Relaxed structures from a DFT study of these cases:
- Mo(C6H6)2 adsorbed on a full inhibitor layer of aniline (bound by aniline → C6H6N* + ½ H2; 2.6 per nm²) on bare Mo(110)
- the reaction Mo(C6H6)2 → C12H11Mo* + H* (by C-H scission) at a full inhibitor layer of aniline (bound by aniline → C6H6N* + ½ H2; 2.6 per nm²) on bare Mo(110)
- Mo(C6H6)2 adsorbed on a full inhibitor layer of aniline (bound by aniline → C6H6N* + ½ H2; 2.6 per nm²), less one molecule per cell, on bare Mo(110)
- the reaction Mo(C6H6)2 → C12H11Mo* + H* (by C-H scission) at a full inhibitor layer of aniline (bound by aniline → C6H6N* + ½ H2; 2.6 per nm²), less one molecule per cell, on bare Mo(110)

They can include metastable forms and reference structures, such as a clean host or a free molecule. Learned potentials proposed many of the starting structures, and made any amorphous part.

A slab (C30H30Mo89N3), relaxed in r2SCAN+rVV10 with the first 44 atoms held:
152
Lattice="12.9631 0 0 -6.1003 11.8623 0 0 0 27.5" pbc="T T F"
Mo 6.482 0 6
Mo 9.15 0.539 6
Mo 11.819 1.078 6
Mo 1.525 1.618 6
Mo 4.194 2.157 6
Mo 6.863 2.696 6
Mo 9.532 3.235 6
Mo -0.762 3.774 6
Mo 1.906 4.314 6
Mo 4.575 4.853 6
Mo 7.244 5.392 6
Mo -3.05 5.931 6
Mo -0.381 6.47 6
Mo 2.288 7.01 6
Mo 4.957 7.549 6
Mo 7.625 8.088 6
Mo -2.669 8.627 6
Mo 0 9.166 6
Mo 2.669 9.706 6
Mo 5.338 10.245 6
Mo -4.957 10.784 6
Mo -2.288 11.323 6
Mo 0 0 8.223
Mo 2.669 0.539 8.223
Mo 5.338 1.078 8.223
Mo 8.007 1.618 8.223
Mo 10.676 2.157 8.223
Mo 0.381 2.696 8.223
Mo 3.05 3.235 8.223
Mo 5.719 3.774 8.223
Mo 8.388 4.314 8.223
Mo -1.906 4.853 8.223
Mo 0.763 5.392 8.223
Mo 3.431 5.931 8.223
Mo 6.1 6.47 8.223
Mo 8.769 7.01 8.223
Mo -1.525 7.549 8.223
Mo 1.144 8.088 8.223
Mo 3.813 8.627 8.223
Mo 6.482 9.166 8.223
Mo -3.813 9.706 8.223
Mo -1.144 10.245 8.223
Mo 1.525 10.784 8.223
Mo 4.194 11.323 8.223
Mo 11.82 1.06 10.437
Mo 1.541 1.577 10.407
Mo 4.198 2.174 10.449
Mo 6.875 2.695 10.419
Mo 9.538 3.23 10.438
Mo -0.786 3.794 10.449
Mo 4.582 4.862 10.428
Mo 2.283 7.002 10.437
Mo 4.946 7.531 10.379
Mo -4.95 10.769 10.435
Mo 6.472 0.031 10.46
Mo 9.174 0.537 10.513
Mo 1.914 4.311 10.473
Mo 7.236 5.408 10.456
Mo -3.053 5.969 10.456
Mo -0.357 6.475 10.515
Mo 7.621 8.089 10.485
Mo -2.67 8.617 10.474
Mo -0.01 9.173 10.46
Mo 2.633 9.731 10.459
Mo 5.344 10.238 10.472
Mo -2.288 11.326 10.466
Mo 2.687 0.591 12.529
Mo 0.492 2.665 12.527
Mo 8.465 4.289 12.54
Mo 3.918 8.59 12.539
Mo 3.027 3.273 12.58
Mo 5.651 3.773 12.619
Mo -1.852 4.822 12.598
Mo 3.433 5.925 12.643
Mo 6.135 6.47 12.612
Mo 6.468 9.183 12.579
Mo -1.115 10.291 12.621
Mo 1.549 10.763 12.614
Mo 5.364 1.092 12.672
Mo 8.006 1.699 12.729
Mo 10.764 2.129 12.716
Mo 0.705 5.445 12.748
Mo -1.57 7.616 12.693
Mo 1.215 8.082 12.721
Mo -3.87 9.691 12.656
Mo 4.134 11.357 12.75
Mo 6.837 11.835 12.656
Mo 8.752 6.943 12.792
N 7.357 5.817 14.338
N -0.678 4.596 14.389
N 2.732 10.536 14.388
C 7.071 4.398 14.466
C 0.872 1.144 14.632
C -0.583 3.169 14.55
C 2.803 9.108 14.557
C 0.758 2.608 14.672
C 8.16 3.439 14.668
C 4.234 7.081 14.716
C 4.13 8.536 14.704
C 11.372 0.911 14.796
C 6.528 1.575 14.8
C 5.452 2.552 14.794
C 5.735 3.962 14.795
C 1.769 6.856 14.797
C -4.105 8.321 14.83
C -1.393 9.342 14.825
C -2.519 10.265 14.789
C 12.692 0.298 14.857
C 7.892 2.037 14.921
C 11.214 2.353 14.851
C 3.089 6.239 14.862
C -2.969 7.37 14.861
C 1.63 8.302 14.864
C -3.864 9.756 14.94
H 1.847 0.76 14.958
C -1.606 7.9 14.968
H -0.417 9.763 15.026
H -2.331 11.309 15.016
H 9.086 3.851 15.053
H 5.188 6.692 15.06
H 6.312 0.596 15.22
H 4.49 2.251 15.196
H 1.523 3.192 15.183
H -3.137 6.368 15.236
H 7.884 8.007 15.182
H 4.899 9.131 15.195
H -4.669 10.414 15.218
H 2.531 11.048 15.247
H 10.578 0.327 15.256
H 5.04 4.648 15.255
H -0.889 5.09 15.257
H 7.425 6.25 15.263
H 0.983 6.28 15.279
H -0.801 7.27 15.317
H 10.418 2.778 15.45
H 3.179 5.307 15.411
H 8.584 1.482 15.545
H 0.863 8.724 15.502
H 6.688 11.262 15.456
Mo -2.705 8.889 16.687
H -0.194 8.579 18.347
H -1.103 10.906 18.315
H -3.563 11.302 18.317
C -1.264 8.746 18.387
C -4.077 9.181 18.433
H 7.816 9.346 18.43
C -1.782 10.065 18.403
C -3.176 10.292 18.374
H -1.779 6.622 18.489
C -2.164 7.635 18.469
C -3.556 7.867 18.541
H 8.726 7.024 18.565

A slab (C30H30Mo89N3), relaxed in r2SCAN+rVV10 with the first 44 atoms held:
152
Lattice="12.9631 0 0 -6.1003 11.8623 0 0 0 27.5" pbc="T T F"
Mo 6.482 0 6
Mo 9.15 0.539 6
Mo 11.819 1.078 6
Mo 1.525 1.618 6
Mo 4.194 2.157 6
Mo 6.863 2.696 6
Mo 9.532 3.235 6
Mo -0.762 3.774 6
Mo 1.906 4.314 6
Mo 4.575 4.853 6
Mo 7.244 5.392 6
Mo -3.05 5.931 6
Mo -0.381 6.47 6
Mo 2.288 7.01 6
Mo 4.957 7.549 6
Mo 7.625 8.088 6
Mo -2.669 8.627 6
Mo 0 9.166 6
Mo 2.669 9.706 6
Mo 5.338 10.245 6
Mo -4.957 10.784 6
Mo -2.288 11.323 6
Mo 0 0 8.223
Mo 2.669 0.539 8.223
Mo 5.338 1.078 8.223
Mo 8.007 1.618 8.223
Mo 10.676 2.157 8.223
Mo 0.381 2.696 8.223
Mo 3.05 3.235 8.223
Mo 5.719 3.774 8.223
Mo 8.388 4.314 8.223
Mo -1.906 4.853 8.223
Mo 0.763 5.392 8.223
Mo 3.431 5.931 8.223
Mo 6.1 6.47 8.223
Mo 8.769 7.01 8.223
Mo -1.525 7.549 8.223
Mo 1.144 8.088 8.223
Mo 3.813 8.627 8.223
Mo 6.482 9.166 8.223
Mo -3.813 9.706 8.223
Mo -1.144 10.245 8.223
Mo 1.525 10.784 8.223
Mo 4.194 11.323 8.223
Mo 11.82 1.06 10.437
Mo 1.541 1.576 10.408
Mo 4.197 2.174 10.448
Mo 6.875 2.695 10.419
Mo 9.539 3.231 10.438
Mo -0.785 3.794 10.448
Mo 4.582 4.862 10.428
Mo 2.283 7.002 10.437
Mo 4.946 7.531 10.378
Mo -4.95 10.769 10.435
Mo 6.472 0.032 10.46
Mo 9.174 0.537 10.513
Mo 1.914 4.312 10.472
Mo 7.236 5.408 10.457
Mo -3.052 5.969 10.457
Mo -0.358 6.476 10.516
Mo 7.621 8.089 10.484
Mo -2.67 8.618 10.477
Mo -0.01 9.174 10.459
Mo 2.633 9.731 10.458
Mo 5.344 10.238 10.472
Mo -2.289 11.327 10.465
Mo 2.688 0.592 12.53
Mo 0.493 2.665 12.528
Mo 8.467 4.289 12.54
Mo 3.918 8.591 12.538
Mo 3.028 3.273 12.58
Mo 5.651 3.773 12.618
Mo -1.852 4.82 12.598
Mo 3.433 5.926 12.644
Mo 6.135 6.47 12.612
Mo 6.467 9.182 12.579
Mo -1.115 10.288 12.62
Mo 1.549 10.764 12.614
Mo 5.365 1.093 12.672
Mo 8.006 1.699 12.728
Mo 10.764 2.129 12.716
Mo 0.705 5.445 12.748
Mo -1.571 7.618 12.696
Mo 1.217 8.082 12.721
Mo -3.87 9.691 12.659
Mo 4.134 11.356 12.75
Mo 6.837 11.835 12.656
Mo 8.752 6.944 12.793
N 7.357 5.818 14.336
N -0.679 4.594 14.39
N 2.732 10.534 14.388
C -0.584 3.168 14.55
C 7.071 4.399 14.465
C 0.871 1.143 14.635
C 2.802 9.107 14.556
C 0.757 2.607 14.673
C 8.16 3.44 14.669
C 4.236 7.081 14.716
C 4.131 8.536 14.702
C 11.37 0.91 14.795
C 6.528 1.577 14.799
C 5.453 2.554 14.795
C 5.735 3.963 14.794
C 1.772 6.853 14.796
C -4.109 8.32 14.829
C -1.393 9.323 14.801
C -2.518 10.255 14.763
C 12.691 0.298 14.858
C 7.893 2.039 14.92
C 11.212 2.352 14.852
C 3.092 6.237 14.863
C -2.973 7.362 14.858
C 1.63 8.3 14.863
H 1.845 0.76 14.962
C -1.61 7.887 14.992
H -0.421 9.745 15.019
C -3.864 9.753 14.957
H -2.321 11.293 15.008
H 9.087 3.854 15.053
H 5.19 6.692 15.06
H 6.312 0.597 15.217
H 4.49 2.253 15.197
H 1.521 3.192 15.184
H -3.15 6.365 15.241
H 7.883 8.006 15.187
H 4.898 9.132 15.195
H -4.673 10.421 15.197
H 2.531 11.046 15.248
H 10.576 0.325 15.255
H 5.041 4.65 15.254
H -0.891 5.087 15.259
H 0.987 6.276 15.279
H 7.423 6.251 15.262
H -0.794 7.244 15.288
H 3.183 5.305 15.41
H 8.584 1.483 15.544
H 10.417 2.777 15.452
H 0.865 8.72 15.505
H 6.686 11.261 15.457
Mo -2.701 8.889 16.674
H -2.412 11.453 18.239
C -1.352 9.541 18.35
H -0.365 9.981 18.272
C -2.516 10.378 18.322
H -2.887 6.473 18.486
H -0.611 7.513 18.451
C -2.781 7.551 18.46
H 8.031 7.948 18.522
C -1.493 8.144 18.472
C -3.944 8.392 18.493
C -3.799 9.793 18.475
H -4.682 10.423 18.454

A slab (C30H30Mo89N3), relaxed in r2SCAN+rVV10 with the first 44 atoms held:
152
Lattice="12.9631 0 0 -6.1003 11.8623 0 0 0 27.5" pbc="T T F"
Mo 6.482 0 6
Mo 9.15 0.539 6
Mo 11.819 1.078 6
Mo 1.525 1.618 6
Mo 4.194 2.157 6
Mo 6.863 2.696 6
Mo 9.532 3.235 6
Mo -0.762 3.774 6
Mo 1.906 4.314 6
Mo 4.575 4.853 6
Mo 7.244 5.392 6
Mo -3.05 5.931 6
Mo -0.381 6.47 6
Mo 2.288 7.01 6
Mo 4.957 7.549 6
Mo 7.625 8.088 6
Mo -2.669 8.627 6
Mo 0 9.166 6
Mo 2.669 9.706 6
Mo 5.338 10.245 6
Mo -4.957 10.784 6
Mo -2.288 11.323 6
Mo 0 0 8.223
Mo 2.669 0.539 8.223
Mo 5.338 1.078 8.223
Mo 8.007 1.618 8.223
Mo 10.676 2.157 8.223
Mo 0.381 2.696 8.223
Mo 3.05 3.235 8.223
Mo 5.719 3.774 8.223
Mo 8.388 4.314 8.223
Mo -1.906 4.853 8.223
Mo 0.763 5.392 8.223
Mo 3.431 5.931 8.223
Mo 6.1 6.47 8.223
Mo 8.769 7.01 8.223
Mo -1.525 7.549 8.223
Mo 1.144 8.088 8.223
Mo 3.813 8.627 8.223
Mo 6.482 9.166 8.223
Mo -3.813 9.706 8.223
Mo -1.144 10.245 8.223
Mo 1.525 10.784 8.223
Mo 4.194 11.323 8.223
Mo 11.815 1.057 10.444
Mo 1.534 1.572 10.4
Mo 6.874 2.699 10.423
Mo 9.542 3.23 10.439
Mo -0.78 3.79 10.448
Mo 4.581 4.863 10.422
Mo -3.063 5.953 10.442
Mo 4.941 7.541 10.383
Mo -0.008 9.172 10.441
Mo -4.951 10.779 10.424
Mo 6.476 0.045 10.461
Mo 9.17 0.536 10.517
Mo 4.195 2.175 10.463
Mo 1.918 4.31 10.469
Mo 7.233 5.417 10.465
Mo -0.354 6.463 10.49
Mo 2.282 7.003 10.457
Mo 7.623 8.093 10.493
Mo -2.682 8.605 10.468
Mo 2.633 9.727 10.474
Mo 5.336 10.237 10.489
Mo -2.274 11.324 10.453
Mo 0.499 2.667 12.51
Mo 8.469 4.287 12.545
Mo 2.662 0.523 12.574
Mo 3.023 3.283 12.565
Mo 5.644 3.783 12.62
Mo -1.843 4.81 12.598
Mo 3.417 5.959 12.623
Mo 6.127 6.47 12.613
Mo -1.61 7.598 12.591
Mo 3.914 8.58 12.603
Mo 6.491 9.15 12.595
Mo -3.847 9.701 12.636
Mo -1.146 10.269 12.582
Mo 1.527 10.788 12.615
Mo 5.35 1.092 12.69
Mo 8.005 1.706 12.727
Mo 10.778 2.114 12.717
Mo 1.135 8.11 12.716
Mo 6.857 11.822 12.669
Mo 0.71 5.473 12.784
Mo 8.759 6.931 12.82
Mo 4.129 11.349 12.759
H -1.85 11.81 13.722
N 7.317 5.864 14.327
N -0.655 4.578 14.382
H -1.869 8.209 14.421
N 2.655 10.599 14.407
C -0.551 3.156 14.549
C 7.064 4.447 14.487
C -4.062 8.586 14.469
C 0.921 1.146 14.621
C 2.632 9.175 14.593
C 0.795 2.607 14.654
C 8.167 3.507 14.689
C -2.881 7.701 14.698
C 11.428 0.89 14.822
C 6.564 1.621 14.83
C 5.471 2.576 14.802
C 5.732 3.99 14.799
C 3.964 7.082 14.759
C 3.922 8.538 14.769
C 12.754 0.295 14.866
H 1.894 0.749 14.927
C 7.916 2.103 14.933
C 11.254 2.33 14.856
C 2.769 6.295 14.866
C 1.48 6.986 14.859
C 1.425 8.431 14.885
H 9.092 3.936 15.063
H 4.888 6.649 15.132
H 4.515 2.263 15.206
H 1.559 3.202 15.154
H 5.012 4.666 15.236
H -0.905 5.071 15.238
H 7.37 6.353 15.221
H 2.423 11.134 15.244
H 10.636 0.295 15.272
H 6.361 0.647 15.258
H 0.657 6.476 15.348
H 0.56 8.932 15.301
H 4.695 9.097 15.289
H 10.442 2.76 15.431
H 2.826 5.35 15.397
H 7.018 9.248 15.362
H 6.809 11.236 15.415
H 8.626 1.545 15.535
C 7.906 8.634 15.512
H 3.659 0.222 15.703
H -0.471 10.6 15.903
C -2.743 7.035 15.98
H -1.839 6.483 16.214
C -2.406 11.378 16.522
Mo -3.133 9.179 16.551
C -1.272 10.523 16.631
C 7.998 7.834 16.676
C 9.157 7.046 16.911
H 1.766 0.065 17.326
H 7.229 7.891 17.44
C -3.465 11.29 17.442
C -1.193 9.61 17.704
H 9.254 6.501 17.843
H -0.33 8.96 17.8
C -3.436 10.305 18.461
C -2.278 9.478 18.602
H -4.263 10.205 19.153
H -2.236 8.743 19.395
